Relaxed structures from a DFT study of MeNH2 adsorbed on hydroxylated α-Al2O3(0001), with 15.3 bridging OH per nm²

They can include metastable forms and reference structures, such as a clean host or a free molecule. Learned potentials proposed many of the starting structures, and made any amorphous part.

The free adsorbate (CH5N), relaxed in r2SCAN+rVV10:
7
CH5N
C -0.537 -0.099 0.17
N 0.899 -0.131 -0.102
H -1.075 0.758 -0.256
H -0.995 -1.009 -0.217
H -0.697 -0.092 1.249
H 1.34 0.707 0.256
H 1.065 -0.134 -1.1

A slab (Al49CH26NO84), relaxed in r2SCAN+rVV10 with the first 35 atoms held:
161
Lattice="12.5758 0 0 -6.2879 10.891 0 0 0 24" pbc="T T F"
Al 0.001 0 5
Al 8.085 1.556 5
Al 3.594 3.112 5
Al -0.897 4.668 5
Al 7.187 6.224 5
Al 2.696 7.78 5
Al -1.796 9.335 5
O 11.002 0.59 5.137
O 1.299 1.069 5.137
O 3.871 1.453 5.137
O 6.511 2.146 5.137
O 9.383 2.625 5.137
O -0.621 3.009 5.137
O 2.019 3.702 5.137
O 4.892 4.181 5.137
O 7.464 4.565 5.137
O -2.472 5.258 5.137
O 0.401 5.737 5.137
O 2.972 6.121 5.137
O 5.612 6.814 5.137
O -4.091 7.293 5.137
O -1.519 7.677 5.137
O 1.121 8.369 5.137
O 3.994 8.848 5.137
O 6.565 9.233 5.137
O -3.37 9.925 5.137
O -0.498 10.404 5.137
O 2.074 10.789 5.137
Al 5.391 1.038 6.002
Al 0.899 2.594 6.002
Al 8.984 4.149 6.002
Al 4.492 5.705 6.002
Al 0.001 7.261 6.002
Al -4.49 8.817 6.002
Al 3.594 10.373 6.002
Al 2.695 0.52 6.281
Al 10.78 2.075 6.28
Al 6.288 3.631 6.282
Al 1.798 5.186 6.281
Al -2.694 6.743 6.28
Al 5.391 8.299 6.281
Al 0.899 9.854 6.28
O 4.275 0.066 7.282
O 6.788 0.56 7.278
O 9.597 0.933 7.278
O -0.217 1.622 7.279
O 2.298 2.115 7.278
O 5.105 2.489 7.281
O 7.868 3.178 7.281
O 10.381 3.671 7.278
O 0.615 4.045 7.278
O 3.378 4.733 7.281
O 5.891 5.226 7.279
O 8.7 5.601 7.28
O -1.114 6.289 7.28
O 1.4 6.782 7.278
O 4.209 7.156 7.279
O 6.971 7.844 7.28
O -3.092 8.338 7.278
O -0.283 8.712 7.278
O 2.479 9.4 7.28
O 4.992 9.895 7.277
O -4.774 10.267 7.279
Al -1.795 9.334 8.148
Al 0.001 0 8.152
Al 8.085 1.555 8.15
Al 3.593 3.11 8.155
Al -0.896 4.666 8.15
Al 7.187 6.223 8.151
Al 2.698 7.778 8.15
Al 5.384 1.04 8.613
Al 0.896 2.593 8.611
Al 8.98 4.151 8.611
Al 4.49 5.704 8.613
Al 0 7.261 8.61
Al -4.494 8.82 8.612
Al 3.592 10.374 8.61
O 8.361 0.122 9.462
O 11.184 0.477 9.466
O 1.109 0.962 9.458
O 3.866 1.673 9.47
O 6.693 2.034 9.47
O 9.196 2.521 9.465
O -0.623 3.234 9.461
O 2.204 3.591 9.467
O 4.705 4.075 9.47
O 7.463 4.79 9.465
O -2.289 5.147 9.468
O 0.214 5.633 9.466
O 2.972 6.343 9.465
O 5.797 6.701 9.469
O 8.3 7.191 9.468
O -1.519 7.9 9.462
O 1.307 8.256 9.467
O 3.807 8.743 9.465
O 6.561 9.454 9.461
O -3.185 9.811 9.474
O -0.681 10.299 9.464
Al 2.683 0.513 10.399
Al 10.781 2.073 10.384
Al 6.29 3.631 10.388
Al 1.799 5.182 10.386
Al -2.693 6.743 10.383
Al 5.39 8.299 10.386
Al 0.905 9.853 10.382
Al 12.557 0.02 10.724
Al 8.063 1.578 10.722
Al 3.571 3.125 10.73
Al -0.921 4.687 10.721
Al 7.166 6.248 10.723
Al 2.674 7.798 10.721
Al -1.809 9.354 10.714
O 6.942 0.442 11.612
H 4.833 0.614 11.634
O 9.604 1.099 11.566
O -0.429 1.546 11.621
O 2.428 2.002 11.59
H 0.33 2.154 11.642
O 5.116 2.654 11.571
O 7.663 3.099 11.63
O -2.047 3.557 11.609
H 8.419 3.71 11.65
O 0.619 4.215 11.569
O 3.171 4.65 11.632
O 6.044 5.114 11.614
O 8.708 5.775 11.57
O -1.318 6.212 11.628
O 1.551 6.665 11.612
H -0.559 6.819 11.641
O 4.215 7.322 11.569
O 6.767 7.772 11.627
O -2.924 8.226 11.626
H 7.507 8.404 11.631
O -0.268 8.875 11.563
O 2.276 9.321 11.627
O 5.138 9.779 11.609
H 3.032 9.932 11.647
O -4.776 10.45 11.575
O -2.199 10.877 11.625
H 3.925 5.264 11.652
H 7.353 0.15 12.43
H -1.645 3.265 12.431
H 6.447 4.823 12.435
H 1.956 6.375 12.433
H -2.486 7.899 12.416
H 5.541 9.507 12.438
H 9.779 1.355 12.471
H 2.664 1.731 12.48
H 5.278 2.914 12.477
H 0.78 4.481 12.473
H 8.872 6.041 12.474
H 4.381 7.595 12.471
H -0.086 9.128 12.467
H -4.63 10.716 12.499
H -2.909 10.538 13.492
H -4.471 8.735 13.86
N -3.674 10.643 14.16
C -4.102 9.346 14.685
H 2.936 0.35 14.911
H -3.312 8.783 15.2
H -4.925 9.488 15.387

A slab (Al49CH26NO84), relaxed in r2SCAN+rVV10 with the first 35 atoms held:
161
Lattice="12.5758 0 0 -6.2879 10.891 0 0 0 24" pbc="T T F"
Al 0.001 0 5
Al 8.085 1.556 5
Al 3.594 3.112 5
Al -0.897 4.668 5
Al 7.187 6.224 5
Al 2.696 7.78 5
Al -1.796 9.335 5
O 11.002 0.59 5.137
O 1.299 1.069 5.137
O 3.871 1.453 5.137
O 6.511 2.146 5.137
O 9.383 2.625 5.137
O -0.621 3.009 5.137
O 2.019 3.702 5.137
O 4.892 4.181 5.137
O 7.464 4.565 5.137
O -2.472 5.258 5.137
O 0.401 5.737 5.137
O 2.972 6.121 5.137
O 5.612 6.814 5.137
O -4.091 7.293 5.137
O -1.519 7.677 5.137
O 1.121 8.369 5.137
O 3.994 8.848 5.137
O 6.565 9.233 5.137
O -3.37 9.925 5.137
O -0.498 10.404 5.137
O 2.074 10.789 5.137
Al 5.391 1.038 6.002
Al 0.899 2.594 6.002
Al 8.984 4.149 6.002
Al 4.492 5.705 6.002
Al 0.001 7.261 6.002
Al -4.49 8.817 6.002
Al 3.594 10.373 6.002
Al 2.696 0.519 6.28
Al 10.78 2.075 6.281
Al 6.289 3.631 6.28
Al 1.797 5.187 6.281
Al -2.694 6.742 6.28
Al 5.39 8.298 6.282
Al 0.899 9.854 6.281
O 4.276 0.066 7.281
O 6.789 0.559 7.278
O 9.598 0.933 7.279
O -0.216 1.621 7.28
O 2.298 2.115 7.278
O 5.107 2.489 7.278
O 7.868 3.177 7.28
O 10.382 3.671 7.277
O 0.615 4.044 7.279
O 3.376 4.733 7.281
O 5.89 5.227 7.278
O 8.699 5.601 7.278
O -1.115 6.289 7.278
O 1.399 6.783 7.278
O 4.207 7.156 7.281
O 6.969 7.845 7.281
O -3.093 8.339 7.278
O -0.283 8.713 7.278
O 2.479 9.4 7.281
O 4.992 9.894 7.279
O -4.775 10.269 7.279
Al 3.595 3.111 8.148
Al 0.001 -0.001 8.151
Al 8.087 1.554 8.15
Al -0.897 4.667 8.152
Al 7.187 6.222 8.15
Al 2.694 7.778 8.155
Al -1.794 9.333 8.15
Al 5.39 1.037 8.61
Al 0.895 2.597 8.612
Al 8.982 4.15 8.61
Al 4.486 5.707 8.613
Al -0.002 7.261 8.611
Al -4.494 8.818 8.611
Al 3.591 10.372 8.613
O 8.361 0.12 9.465
O 11.186 0.478 9.469
O 1.114 0.967 9.468
O 3.871 1.676 9.462
O 6.696 2.033 9.467
O 9.196 2.52 9.465
O -0.626 3.23 9.46
O 2.204 3.587 9.474
O 4.709 4.075 9.464
O 7.463 4.789 9.462
O -2.29 5.145 9.466
O 0.21 5.63 9.458
O 2.967 6.341 9.47
O 5.795 6.701 9.47
O 8.297 7.189 9.466
O -1.522 7.902 9.461
O 1.305 8.258 9.467
O 3.807 8.743 9.47
O 6.565 9.458 9.465
O -3.187 9.815 9.468
O -0.684 10.3 9.466
Al 2.697 0.519 10.383
Al 10.779 2.075 10.386
Al 6.295 3.63 10.382
Al 1.785 5.18 10.399
Al -2.693 6.74 10.384
Al 5.391 8.299 10.388
Al 0.9 9.85 10.386
Al 12.555 0.024 10.723
Al 8.064 1.574 10.721
Al 3.581 3.13 10.714
Al -0.918 4.688 10.724
Al 7.165 6.245 10.722
Al 2.672 7.792 10.73
Al -1.82 9.354 10.721
O 6.941 0.442 11.612
H 4.831 0.596 11.642
O 9.605 1.099 11.569
O -0.419 1.549 11.627
O 2.466 2.003 11.626
H 0.321 2.181 11.63
O 5.121 2.652 11.563
O 7.665 3.097 11.627
O -2.048 3.555 11.609
H 8.421 3.709 11.647
O 0.613 4.225 11.573
O 3.191 4.653 11.625
O 6.044 5.109 11.612
H 3.934 5.281 11.634
O 8.705 5.767 11.566
O -1.327 6.213 11.621
O 1.53 6.67 11.591
H -0.568 6.821 11.642
O 4.217 7.321 11.571
O 6.765 7.767 11.63
O -2.946 8.224 11.609
H 7.521 8.377 11.65
O -0.279 8.882 11.569
O 2.272 9.317 11.632
O 5.145 9.781 11.614
O -4.766 10.442 11.57
O -2.216 10.879 11.628
H 3.026 9.931 11.652
H 7.345 0.152 12.433
H 2.903 1.675 12.416
H -1.645 3.283 12.437
H 6.454 4.817 12.43
H -2.543 7.932 12.43
H 5.549 9.49 12.435
H 9.77 1.371 12.471
H 5.304 2.904 12.467
H 0.76 4.485 12.5
H 8.88 6.023 12.471
H 1.768 6.397 12.48
H 4.379 7.583 12.477
H -0.118 9.148 12.473
H -4.601 10.708 12.474
H 2.477 4.295 13.487
H 0.918 2.488 13.851
N 1.713 4.396 14.157
C 1.288 3.096 14.678
H 2.037 4.992 14.91
H 2.079 2.532 15.191
H 0.466 3.235 15.382

A slab (Al49CH26NO84), relaxed in r2SCAN+rVV10 with the first 35 atoms held:
161
Lattice="12.5758 0 0 -6.2879 10.891 0 0 0 24" pbc="T T F"
Al 0.001 0 5
Al 8.085 1.556 5
Al 3.594 3.112 5
Al -0.897 4.668 5
Al 7.187 6.224 5
Al 2.696 7.78 5
Al -1.796 9.335 5
O 11.002 0.59 5.137
O 1.299 1.069 5.137
O 3.871 1.453 5.137
O 6.511 2.146 5.137
O 9.383 2.625 5.137
O -0.621 3.009 5.137
O 2.019 3.702 5.137
O 4.892 4.181 5.137
O 7.464 4.565 5.137
O -2.472 5.258 5.137
O 0.401 5.737 5.137
O 2.972 6.121 5.137
O 5.612 6.814 5.137
O -4.091 7.293 5.137
O -1.519 7.677 5.137
O 1.121 8.369 5.137
O 3.994 8.848 5.137
O 6.565 9.233 5.137
O -3.37 9.925 5.137
O -0.498 10.404 5.137
O 2.074 10.789 5.137
Al 5.391 1.038 6.002
Al 0.899 2.594 6.002
Al 8.984 4.149 6.002
Al 4.492 5.705 6.002
Al 0.001 7.261 6.002
Al -4.49 8.817 6.002
Al 3.594 10.373 6.002
Al 2.695 0.519 6.281
Al 10.78 2.075 6.281
Al 6.289 3.631 6.28
Al 1.798 5.187 6.281
Al -2.694 6.743 6.281
Al 5.39 8.299 6.281
Al 0.899 9.854 6.28
O 4.275 0.066 7.281
O 6.789 0.559 7.278
O 9.598 0.933 7.278
O -0.215 1.621 7.281
O 2.298 2.115 7.279
O 5.107 2.489 7.279
O 7.869 3.177 7.28
O 10.383 3.671 7.278
O 0.616 4.045 7.279
O 3.377 4.732 7.28
O 5.891 5.226 7.278
O 8.7 5.6 7.279
O -1.114 6.289 7.281
O 1.399 6.783 7.278
O 4.208 7.155 7.278
O 6.97 7.845 7.281
O -3.092 8.338 7.278
O -0.284 8.712 7.279
O 2.477 9.401 7.278
O 4.992 9.895 7.277
O -4.775 10.268 7.28
Al 8.087 1.554 8.149
Al 3.595 3.111 8.151
Al -0.896 4.666 8.15
Al 7.187 6.222 8.15
Al 2.697 7.779 8.152
Al -1.796 9.333 8.15
Al -6.287 10.889 8.155
Al 5.387 1.038 8.611
Al 0.897 2.592 8.612
Al 8.982 4.15 8.61
Al 4.489 5.707 8.611
Al -0.001 7.262 8.611
Al -4.497 8.818 8.613
Al 3.592 10.372 8.611
O 8.361 0.122 9.463
O 11.186 0.479 9.467
O 1.112 0.964 9.469
O 3.869 1.677 9.465
O 6.694 2.034 9.467
O 9.197 2.521 9.466
O -0.621 3.232 9.465
O 2.203 3.59 9.471
O 4.705 4.077 9.466
O 7.464 4.788 9.462
O -2.287 5.145 9.468
O 0.213 5.632 9.466
O 2.969 6.341 9.462
O 5.796 6.699 9.469
O 8.3 7.188 9.465
O -1.52 7.9 9.463
O 1.303 8.255 9.469
O 3.803 8.742 9.456
O 6.561 9.454 9.466
O -3.187 9.813 9.469
O -0.684 10.3 9.466
Al 2.696 0.519 10.386
Al 10.782 2.071 10.385
Al 6.29 3.631 10.38
Al 1.798 5.187 10.384
Al -2.692 6.741 10.383
Al 5.38 8.291 10.397
Al 0.901 9.851 10.383
Al 12.552 0.011 10.73
Al 8.062 1.576 10.72
Al 3.573 3.135 10.723
Al -0.919 4.687 10.721
Al 7.165 6.247 10.72
Al 2.68 7.798 10.725
Al -1.818 9.356 10.721
O 6.939 0.443 11.611
H 4.825 0.6 11.648
O 9.601 1.105 11.572
O -0.422 1.538 11.633
O 2.451 2.001 11.614
O 5.115 2.656 11.567
O 7.664 3.098 11.629
O -2.04 3.553 11.614
H 8.419 3.711 11.645
O 0.622 4.211 11.57
O 3.176 4.659 11.631
O 6.048 5.107 11.611
H 3.921 5.286 11.643
O 8.708 5.765 11.567
O -1.319 6.208 11.63
O 1.55 6.665 11.614
H -0.565 6.822 11.649
O 4.21 7.339 11.578
O 6.769 7.767 11.626
O -2.938 8.22 11.614
H 7.513 8.392 11.642
O -0.277 8.879 11.569
O 2.269 9.323 11.627
O 5.122 9.782 11.589
H 3.031 9.928 11.644
O -4.765 10.433 11.568
O -2.218 10.877 11.63
H 0.334 2.15 11.651
H 7.354 0.148 12.425
H 2.859 1.706 12.432
H -1.625 3.26 12.429
H 6.469 4.798 12.417
H 1.976 6.372 12.424
H -2.522 7.926 12.428
H 9.757 1.392 12.471
H 5.284 2.922 12.47
H 0.784 4.492 12.47
H 8.884 6.033 12.468
H 4.361 7.664 12.484
H -0.112 9.154 12.47
H 5.379 9.465 12.458
H -4.6 10.691 12.474
H 6.328 6.695 14.02
H 4.756 5.925 14.134
N 4.745 8.008 14.327
C 5.383 6.707 14.564
H 5.313 8.75 14.72
H 3.846 8.06 14.791
H 5.564 6.479 15.62

A slab (Al49CH26NO84), relaxed in r2SCAN+rVV10 with the first 35 atoms held:
161
Lattice="12.5758 0 0 -6.2879 10.891 0 0 0 24" pbc="T T F"
Al 0.001 0 5
Al 8.085 1.556 5
Al 3.594 3.112 5
Al -0.897 4.668 5
Al 7.187 6.224 5
Al 2.696 7.78 5
Al -1.796 9.335 5
O 11.002 0.59 5.137
O 1.299 1.069 5.137
O 3.871 1.453 5.137
O 6.511 2.146 5.137
O 9.383 2.625 5.137
O -0.621 3.009 5.137
O 2.019 3.702 5.137
O 4.892 4.181 5.137
O 7.464 4.565 5.137
O -2.472 5.258 5.137
O 0.401 5.737 5.137
O 2.972 6.121 5.137
O 5.612 6.814 5.137
O -4.091 7.293 5.137
O -1.519 7.677 5.137
O 1.121 8.369 5.137
O 3.994 8.848 5.137
O 6.565 9.233 5.137
O -3.37 9.925 5.137
O -0.498 10.404 5.137
O 2.074 10.789 5.137
Al 5.391 1.038 6.002
Al 0.899 2.594 6.002
Al 8.984 4.149 6.002
Al 4.492 5.705 6.002
Al 0.001 7.261 6.002
Al -4.49 8.817 6.002
Al 3.594 10.373 6.002
Al 2.694 0.521 6.282
Al 10.781 2.074 6.281
Al 6.289 3.63 6.28
Al 1.798 5.187 6.282
Al -2.694 6.742 6.28
Al 5.39 8.3 6.282
Al 0.9 9.854 6.28
O 4.274 0.067 7.28
O 6.789 0.559 7.276
O 9.6 0.932 7.277
O -0.215 1.624 7.28
O 2.298 2.116 7.278
O 5.108 2.49 7.279
O 7.87 3.175 7.281
O 10.382 3.672 7.278
O 0.616 4.048 7.279
O 3.378 4.733 7.281
O 5.891 5.226 7.277
O 8.699 5.601 7.279
O -1.116 6.291 7.283
O 1.398 6.783 7.279
O 4.209 7.154 7.278
O 6.969 7.844 7.281
O -3.094 8.338 7.28
O -0.286 8.711 7.279
O 2.478 9.4 7.278
O 4.996 9.893 7.279
O -4.776 10.267 7.282
Al 8.09 1.55 8.149
Al 7.185 6.222 8.144
Al -1.798 9.338 8.145
Al 0 0.005 8.165
Al 3.594 3.111 8.155
Al -0.895 4.666 8.152
Al 2.697 7.779 8.15
Al 5.388 1.041 8.608
Al 0.898 2.596 8.616
Al 8.983 4.143 8.608
Al 4.485 5.704 8.612
Al -0.004 7.264 8.611
Al -4.496 8.822 8.609
Al 3.601 10.37 8.613
O 8.366 0.118 9.46
O 11.195 0.474 9.461
O 1.11 0.964 9.467
O 3.872 1.686 9.458
O 6.7 2.027 9.466
O 9.203 2.517 9.466
O -0.621 3.239 9.464
O 2.204 3.598 9.467
O 4.709 4.076 9.469
O 7.459 4.778 9.459
O -2.291 5.147 9.465
O 0.208 5.638 9.47
O 2.971 6.343 9.468
O 5.791 6.694 9.475
O 8.292 7.186 9.468
O -1.529 7.907 9.471
O 1.301 8.256 9.466
O 3.805 8.734 9.456
O 6.569 9.441 9.477
O -3.191 9.82 9.474
O -0.677 10.299 9.456
Al 2.696 0.552 10.395
Al 10.797 2.064 10.383
Al 6.289 3.61 10.384
Al 1.794 5.189 10.392
Al -2.701 6.743 10.367
Al 5.386 8.294 10.399
Al 0.906 9.85 10.381
Al 8.074 1.568 10.719
Al 3.576 3.145 10.734
Al -0.928 4.697 10.726
Al 7.151 6.198 10.708
Al 2.678 7.797 10.72
Al -1.805 9.379 10.706
Al 6.29 10.885 10.754
O 8.712 5.773 11.549
O 4.088 0.003 11.607
O 6.947 0.438 11.608
H 4.832 0.627 11.64
O 9.614 1.096 11.566
O -0.418 1.536 11.62
O 2.431 2.036 11.582
H 0.351 2.13 11.65
O 5.118 2.644 11.562
O 7.67 3.088 11.627
O -2.041 3.556 11.616
H 8.433 3.691 11.638
O 0.612 4.231 11.573
O 3.171 4.666 11.634
O 6.04 5.083 11.616
O -1.346 6.236 11.622
O 1.545 6.675 11.609
H -0.588 6.846 11.647
O 4.211 7.34 11.601
O 6.774 7.709 11.64
H 7.606 8.196 11.61
O -2.996 8.284 11.618
O -0.287 8.878 11.57
O 2.275 9.323 11.619
O 5.14 9.766 11.573
H 3.028 9.94 11.625
O -4.735 10.562 11.64
H 3.914 5.292 11.666
H -4.309 9.738 11.89
H 7.352 0.148 12.429
H 2.671 1.671 12.435
H -1.623 3.254 12.426
H 6.444 4.783 12.433
H 1.943 6.394 12.436
H -2.606 7.983 12.444
H 9.785 1.351 12.472
H 5.283 2.877 12.475
H 0.79 4.474 12.48
H 8.918 5.935 12.467
H 4.327 7.723 12.476
H -0.126 9.164 12.469
H 5.233 9.529 12.51
H 6.207 8.015 13.6
H -5.687 10.278 13.972
N 5.619 8.624 14.167
C 6.419 9.698 14.768
H 5.18 8.063 14.886
H 5.764 10.371 15.324
H -5.372 9.345 15.447
